Relaxed surfaces of Ta4W3 (I4/mmm)

Miller indices refer to the conventional cell with roughly a = 3.2 Å, c = 23.0 Å. A slab's termination, or an adsorbate's site, needn't be the most stable one. Unless it was free, the lattice is the bulk crystal's, which may come from another functional.

A (110) slab (20 Ta and 15 W atoms), relaxed in r2SCAN:
35
Lattice="4.5587 0 0 -2.2794 11.4621 0 0 0 24.0174" pbc="T T F"
W 0 0 7.5
Ta 2.279 1.569 7.498
Ta 0 3.379 7.493
Ta 2.279 8.083 7.493
Ta 0 9.893 7.498
W 2.28 4.982 7.576
W -0.001 6.48 7.576
W 2.279 0 9.707
Ta 0 1.605 9.718
Ta 2.279 3.321 9.725
W 0 4.953 9.743
W 2.279 6.509 9.743
Ta 0 8.141 9.725
Ta 2.279 9.857 9.718
W 0 0 12.009
Ta 2.28 1.592 12.009
Ta 0 3.319 12.009
W 2.28 4.955 12.009
W 0 6.507 12.009
Ta 2.279 8.143 12.009
Ta 0 9.87 12.009
W 2.279 0 14.311
Ta 0 1.605 14.3
Ta 2.279 3.321 14.292
W 0 4.953 14.274
W 2.279 6.509 14.274
Ta 0 8.141 14.292
Ta 2.279 9.857 14.3
W 2.28 4.982 16.442
W -0.001 6.48 16.442
W 0 0 16.518
Ta 2.279 1.569 16.519
Ta 0 3.379 16.525
Ta 2.279 8.083 16.525
Ta 0 9.893 16.519

A (107) slab (20 Ta and 15 W atoms), relaxed in r2SCAN:
35
Lattice="3.2235 0 0 -1.6117 16.0832 0 0 0 24.172" pbc="T T F"
Ta 0 4.796 7.508
Ta 0 13.927 7.489
Ta 0 0.317 7.564
W 1.612 2.603 7.563
Ta 1.612 7.216 7.552
W 0 9.479 7.648
W 1.612 11.664 7.618
W 1.612 0.273 9.75
Ta 0 2.56 9.758
Ta 1.612 4.911 9.809
W 0 7.197 9.816
W 1.612 9.41 9.796
Ta 0 11.721 9.798
Ta 1.612 14.075 9.791
Ta 0 0.256 12.028
Ta 1.612 2.639 12.097
W 0 4.93 12.106
W 1.612 7.139 12.065
Ta 0 9.431 12.075
Ta 1.612 11.814 12.144
W 0 14.076 12.086
Ta 1.611 0.349 14.374
W -0.001 2.66 14.376
W 1.612 4.872 14.356
Ta 0 7.159 14.363
Ta 1.612 9.51 14.414
W 0 11.797 14.422
Ta 1.612 14.078 14.381
W 1.611 2.591 16.524
W 0 0.405 16.554
Ta -0.001 4.853 16.62
W 0 9.466 16.609
Ta 1.612 11.753 16.608
Ta 1.611 7.274 16.664
Ta 0 14.226 16.683

A (001) slab (4 Ta and 3 W atoms), relaxed in r2SCAN with the first 3 atoms held:
7
Lattice="3.2235 0 0 0 3.2235 0 0 0 24.6245" pbc="T T F"
W 0 0 10.614
Ta 1.612 1.612 12.244
Ta 0 0 13.982
Ta 0 0 7.551
W 1.612 1.612 9.027
W 1.612 1.612 15.623
Ta 0 0 17.049

A (105) slab (16 Ta and 12 W atoms), relaxed in r2SCAN:
28
Lattice="3.2235 0 0 -1.6117 14.0116 0 0 0 25.0113" pbc="T T F"
W 0 13.364 7.757
Ta 1.612 11.22 7.884
Ta 0 8.834 8.212
W 1.612 6.695 8.617
Ta 0 4.496 8.932
Ta 1.612 2.105 9.196
W 1.612 13.792 9.707
W 0 11.572 10.134
Ta 1.612 9.31 10.477
Ta 0 6.992 10.811
W 1.612 4.751 11.167
Ta 0 2.543 11.529
Ta 1.612 0.194 11.917
W 1.612 11.923 12.299
W 0 9.718 12.712
Ta 1.612 7.435 13.095
Ta 0 5.086 13.482
W 1.612 2.878 13.844
Ta 0 0.637 14.2
Ta 0 12.331 14.534
W 1.612 10.069 14.877
W 0 7.848 15.304
Ta 1.612 5.525 15.815
Ta 0 3.134 16.079
W 1.612 0.934 16.394
Ta 1.612 12.807 16.799
Ta 0 10.421 17.127
W 1.612 8.277 17.254

A (112) slab (20 Ta and 15 W atoms), relaxed in r2SCAN with the first 13 atoms held:
35
Lattice="4.5587 0 0 0 11.6866 0 0 0 25.739" pbc="T T F"
Ta 2.279 9.232 10.96
W 0 10.797 11.271
Ta 2.279 0.676 11.582
Ta 0 2.381 11.921
W 2.279 3.98 12.239
W 0 5.484 12.538
Ta 2.279 7.083 12.856
Ta 0 8.787 13.195
W 2.279 10.353 13.507
Ta 0 0.232 13.818
Ta 2.279 1.936 14.157
W 0 3.535 14.475
W 2.279 5.039 14.774
Ta 0 3.451 7.68
W 2.279 5.015 7.937
W 0 6.429 8.208
Ta 2.279 8.026 8.406
Ta 0 9.688 8.758
W 2.279 11.205 9.049
Ta 0 1.057 9.36
Ta 2.279 2.781 9.551
W 0 4.422 10.036
W 2.279 5.948 10.325
Ta 0 7.545 10.64
Ta 0 6.635 15.082
Ta 2.279 8.314 15.418
W 0 9.887 15.728
Ta 2.279 11.504 16.166
Ta 0 1.543 16.402
W 2.279 3.124 16.629
W 0 4.587 16.895
Ta 2.279 6.105 17.297
Ta 0 7.849 17.612
W 2.279 9.299 17.866
Ta 0 10.825 18.081
